Relaxed structures from a DFT study of H2S adsorbed on bare β-Si3N4(0001)

They can include metastable forms and reference structures, such as a clean host or a free molecule. Learned potentials proposed many of the starting structures, and made any amorphous part.

A slab (H20N60SSi45), relaxed in r2SCAN+rVV10 with the first 60 atoms held:
126
Lattice="13.1581 0 0 -6.5791 11.3953 0 0 0 24" pbc="T T F"
H 10.907 0.976 5
H 6.859 1.361 5
H 1.971 1.461 5
H 4.328 4.775 5
H 0.28 5.159 5
H 8.55 5.26 5
H -2.251 8.573 5
H 6.859 8.957 5
H 1.971 9.058 5
H 4.546 1.866 5.36
H -0.657 2.727 5.36
H 9.268 3.005 5.359
H -2.033 5.664 5.36
H 5.922 6.525 5.36
H 2.689 6.803 5.359
H 4.546 9.463 5.36
H -0.657 10.323 5.36
H -3.89 10.602 5.359
N 8.772 0 6.197
Si 10.487 0.212 6.197
Si 7.731 1.379 6.197
Si 1.52 2.207 6.197
N -0.203 2.392 6.197
N 4.609 2.426 6.197
N 8.752 2.779 6.197
N 2.193 3.798 6.197
Si 3.908 4.011 6.197
Si 1.152 5.177 6.197
Si 8.099 6.006 6.197
N -1.97 6.225 6.197
N 6.376 6.191 6.197
N 2.173 6.577 6.197
N -4.386 7.597 6.197
Si -2.672 7.809 6.197
Si 7.731 8.975 6.197
Si 1.52 9.804 6.197
N -0.203 9.989 6.197
N 4.609 10.023 6.197
N -4.406 10.375 6.197
N 4.386 0 7.649
N 10.985 1.02 7.649
N 1.97 1.372 7.649
N 6.782 1.406 7.649
Si 5.059 1.591 7.649
Si -1.152 2.42 7.649
Si 9.251 3.586 7.649
N -2.193 3.799 7.649
N 4.406 4.818 7.649
N 0.203 5.205 7.649
N 8.549 5.171 7.649
Si -1.52 5.389 7.649
Si 5.427 6.218 7.649
Si 2.672 7.384 7.649
N 4.386 7.597 7.649
N -2.173 8.617 7.649
N 1.97 8.969 7.649
N 6.782 9.003 7.649
Si 5.059 9.188 7.649
Si -1.152 10.017 7.649
Si -3.908 11.183 7.649
N 8.768 -0.001 9.116
Si 10.503 0.193 9.077
Si 7.754 1.405 9.067
Si 1.48 2.188 9.14
N -0.234 2.362 9.106
N 4.66 2.416 9.119
N 8.732 2.82 9.109
N 2.201 3.789 9.123
Si 3.912 3.984 9.066
Si 1.168 5.189 9.073
Si 8.069 6.001 9.073
N -1.932 6.216 9.111
N 6.348 6.159 9.113
N 2.165 6.61 9.107
N -4.382 7.593 9.127
Si -2.65 7.778 9.074
Si 7.75 8.989 9.06
Si 1.491 9.804 9.074
N -0.237 9.955 9.118
N 4.65 10.013 9.111
N -4.404 10.396 9.11
N 10.894 1.045 10.533
N 4.369 4.797 10.544
N 0.223 5.133 10.525
N 8.597 5.223 10.539
N 6.807 8.909 10.524
N 2.032 9.037 10.541
N 6.823 1.338 10.554
N 1.993 1.418 10.6
Si 5.101 1.558 10.584
Si 9.265 3.601 10.627
N 10.963 3.793 10.568
Si -1.496 5.358 10.625
Si 5.41 6.208 10.634
Si 2.658 7.398 10.634
N 4.38 7.587 10.593
N -2.253 8.62 10.56
Si 5.063 9.173 10.629
Si -1.157 9.988 10.649
Si -3.914 11.244 10.576
N -2.188 11.391 10.639
Si -1.136 2.417 10.653
Si 10.512 0.006 11.809
Si 7.993 1.461 11.791
Si 3.75 3.847 11.783
Si 1.346 5.24 11.787
Si 7.919 6.099 11.808
Si -2.689 7.542 11.796
Si 7.918 8.946 11.775
Si 1.367 9.961 11.796
N -0.255 2.331 12.03
N 4.63 2.451 12.007
N 8.75 2.845 12.04
N -1.932 6.161 12.042
N 6.339 6.2 12.04
N 2.153 6.611 12.02
N -0.216 9.989 12.04
N 4.671 9.997 12.035
N -4.399 10.321 11.968
Si 1.359 2.093 12.189
N 2.144 3.808 12.242
N 8.812 0.005 12.255
N 8.783 7.548 12.271
H 4.145 1.847 12.711
H -4.308 10.988 12.855
S 2.256 1.184 13.812

A slab (H20N60SSi45), relaxed in r2SCAN+rVV10 with the first 60 atoms held:
126
Lattice="13.1581 0 0 -6.5791 11.3953 0 0 0 24" pbc="T T F"
H 10.907 0.976 5
H 6.859 1.361 5
H 1.971 1.461 5
H 4.328 4.775 5
H 0.28 5.159 5
H 8.55 5.26 5
H -2.251 8.573 5
H 6.859 8.957 5
H 1.971 9.058 5
H 4.546 1.866 5.36
H -0.657 2.727 5.36
H 9.268 3.005 5.359
H -2.033 5.664 5.36
H 5.922 6.525 5.36
H 2.689 6.803 5.359
H 4.546 9.463 5.36
H -0.657 10.323 5.36
H -3.89 10.602 5.359
N 8.772 0 6.197
Si 10.487 0.212 6.197
Si 7.731 1.379 6.197
Si 1.52 2.207 6.197
N -0.203 2.392 6.197
N 4.609 2.426 6.197
N 8.752 2.779 6.197
N 2.193 3.798 6.197
Si 3.908 4.011 6.197
Si 1.152 5.177 6.197
Si 8.099 6.006 6.197
N -1.97 6.225 6.197
N 6.376 6.191 6.197
N 2.173 6.577 6.197
N -4.386 7.597 6.197
Si -2.672 7.809 6.197
Si 7.731 8.975 6.197
Si 1.52 9.804 6.197
N -0.203 9.989 6.197
N 4.609 10.023 6.197
N -4.406 10.375 6.197
N 4.386 0 7.649
N 10.985 1.02 7.649
N 1.97 1.372 7.649
N 6.782 1.406 7.649
Si 5.059 1.591 7.649
Si -1.152 2.42 7.649
Si 9.251 3.586 7.649
N -2.193 3.799 7.649
N 4.406 4.818 7.649
N 0.203 5.205 7.649
N 8.549 5.171 7.649
Si -1.52 5.389 7.649
Si 5.427 6.218 7.649
Si 2.672 7.384 7.649
N 4.386 7.597 7.649
N -2.173 8.617 7.649
N 1.97 8.969 7.649
N 6.782 9.003 7.649
Si 5.059 9.188 7.649
Si -1.152 10.017 7.649
Si -3.908 11.183 7.649
N 8.77 0.001 9.122
Si 10.499 0.186 9.072
Si 7.745 1.408 9.074
Si 1.484 2.218 9.065
N -0.23 2.353 9.11
N 4.653 2.415 9.118
N 8.741 2.814 9.108
N 2.198 3.798 9.119
Si 3.927 3.986 9.075
Si 1.165 5.206 9.075
Si 8.081 6.011 9.073
N -1.926 6.213 9.109
N 6.354 6.167 9.108
N 2.165 6.619 9.114
N -4.377 7.606 9.131
Si -2.629 7.788 9.133
Si 7.753 8.989 9.06
Si 1.488 9.807 9.072
N -0.232 9.97 9.107
N 4.655 10.015 9.113
N -4.425 10.42 9.116
N 10.909 1.025 10.541
N 2.002 1.44 10.55
N 4.33 4.834 10.547
N 0.23 5.114 10.533
N 8.609 5.22 10.525
N 2.037 9.039 10.54
N 6.827 8.975 10.538
N 4.381 0.009 10.62
N 6.818 1.348 10.553
Si 5.089 1.595 10.647
Si -1.177 2.407 10.629
Si 9.261 3.605 10.627
N 10.968 3.785 10.567
Si -1.52 5.381 10.642
Si 5.424 6.206 10.634
Si 2.682 7.41 10.633
N 4.401 7.599 10.594
N -2.222 8.619 10.605
Si 5.078 9.183 10.636
Si -1.168 9.996 10.626
Si -3.894 11.243 10.566
Si 7.971 1.469 11.796
Si 1.314 2.391 11.786
Si 3.851 3.792 11.794
Si 1.334 5.295 11.8
Si 7.961 6.139 11.785
Si 7.954 8.915 11.771
Si 1.37 9.972 11.787
Si 3.898 11.379 11.801
N -0.261 2.357 12.042
N 4.608 2.403 12.042
N 8.774 2.829 12.039
N -1.895 6.179 12.03
N 6.373 6.193 12.019
N 2.183 6.631 12.035
N 4.665 9.996 12.047
N -0.206 10.068 12.002
N -4.44 10.38 11.997
Si -2.493 7.69 12.097
N 8.805 0.012 12.264
N 2.172 3.824 12.255
N -4.347 7.554 12.257
H -3.703 10.338 12.712
S -2.054 8.873 13.845
H -2.968 8.158 14.535

A slab (H20N60SSi45), relaxed in r2SCAN+rVV10 with the first 60 atoms held:
126
Lattice="13.1581 0 0 -6.5791 11.3953 0 0 0 24" pbc="T T F"
H 10.907 0.976 5
H 6.859 1.361 5
H 1.971 1.461 5
H 4.328 4.775 5
H 0.28 5.159 5
H 8.55 5.26 5
H -2.251 8.573 5
H 6.859 8.957 5
H 1.971 9.058 5
H 4.546 1.866 5.36
H -0.657 2.727 5.36
H 9.268 3.005 5.359
H -2.033 5.664 5.36
H 5.922 6.525 5.36
H 2.689 6.803 5.359
H 4.546 9.463 5.36
H -0.657 10.323 5.36
H -3.89 10.602 5.359
N 8.772 0 6.197
Si 10.487 0.212 6.197
Si 7.731 1.379 6.197
Si 1.52 2.207 6.197
N -0.203 2.392 6.197
N 4.609 2.426 6.197
N 8.752 2.779 6.197
N 2.193 3.798 6.197
Si 3.908 4.011 6.197
Si 1.152 5.177 6.197
Si 8.099 6.006 6.197
N -1.97 6.225 6.197
N 6.376 6.191 6.197
N 2.173 6.577 6.197
N -4.386 7.597 6.197
Si -2.672 7.809 6.197
Si 7.731 8.975 6.197
Si 1.52 9.804 6.197
N -0.203 9.989 6.197
N 4.609 10.023 6.197
N -4.406 10.375 6.197
N 4.386 0 7.649
N 10.985 1.02 7.649
N 1.97 1.372 7.649
N 6.782 1.406 7.649
Si 5.059 1.591 7.649
Si -1.152 2.42 7.649
Si 9.251 3.586 7.649
N -2.193 3.799 7.649
N 4.406 4.818 7.649
N 0.203 5.205 7.649
N 8.549 5.171 7.649
Si -1.52 5.389 7.649
Si 5.427 6.218 7.649
Si 2.672 7.384 7.649
N 4.386 7.597 7.649
N -2.173 8.617 7.649
N 1.97 8.969 7.649
N 6.782 9.003 7.649
Si 5.059 9.188 7.649
Si -1.152 10.017 7.649
Si -3.908 11.183 7.649
N 8.774 0 9.113
Si 10.501 0.181 9.067
Si 7.747 1.403 9.071
Si 1.503 2.189 9.129
N -0.227 2.357 9.113
N 4.651 2.415 9.111
N 8.742 2.817 9.112
N 2.197 3.786 9.119
Si 3.921 3.983 9.074
Si 1.173 5.191 9.069
Si 8.063 6.005 9.073
N -1.93 6.212 9.112
N 6.344 6.159 9.113
N 2.155 6.618 9.108
N -4.385 7.594 9.123
Si -2.655 7.781 9.073
Si 7.748 9 9.069
Si 1.485 9.806 9.071
N -0.236 9.955 9.115
N 4.658 10.016 9.113
N -4.419 10.414 9.111
N 10.906 1.033 10.541
N 6.82 1.322 10.542
N 4.314 4.84 10.537
N 0.237 5.118 10.535
N 8.588 5.224 10.543
N -2.25 8.612 10.55
N 6.81 8.91 10.537
N 2.024 9.047 10.541
N 4.384 0.005 10.593
N 1.95 1.404 10.621
Si 5.085 1.588 10.636
Si -1.186 2.424 10.569
Si 9.243 3.607 10.632
N 10.96 3.803 10.6
Si -1.484 5.384 10.63
Si 5.394 6.206 10.63
Si 2.662 7.414 10.631
N 4.379 7.6 10.585
Si 5.079 9.171 10.632
Si -1.18 10.003 10.639
Si -3.91 11.205 10.628
Si 7.95 1.463 11.794
Si 3.862 3.786 11.793
Si 1.408 5.259 11.759
Si 7.898 6.121 11.801
Si -2.704 7.553 11.795
Si 7.952 8.993 11.778
Si 1.323 9.947 11.793
Si 3.86 11.359 11.778
N -0.212 2.39 11.976
N 4.692 2.438 12.018
N 8.774 2.814 12.041
N -1.924 6.178 12.045
N 6.319 6.182 12.038
N 2.148 6.653 12.029
N -0.255 9.972 12.043
N 4.655 9.997 12.034
N -4.342 10.317 12.004
Si 1.482 2.172 12.127
N 2.198 3.823 12.23
N 8.775 7.547 12.265
N 2.189 11.39 12.254
H -0.691 2.724 12.806
H 2.091 0.072 13.381
S 1.999 1.313 13.967
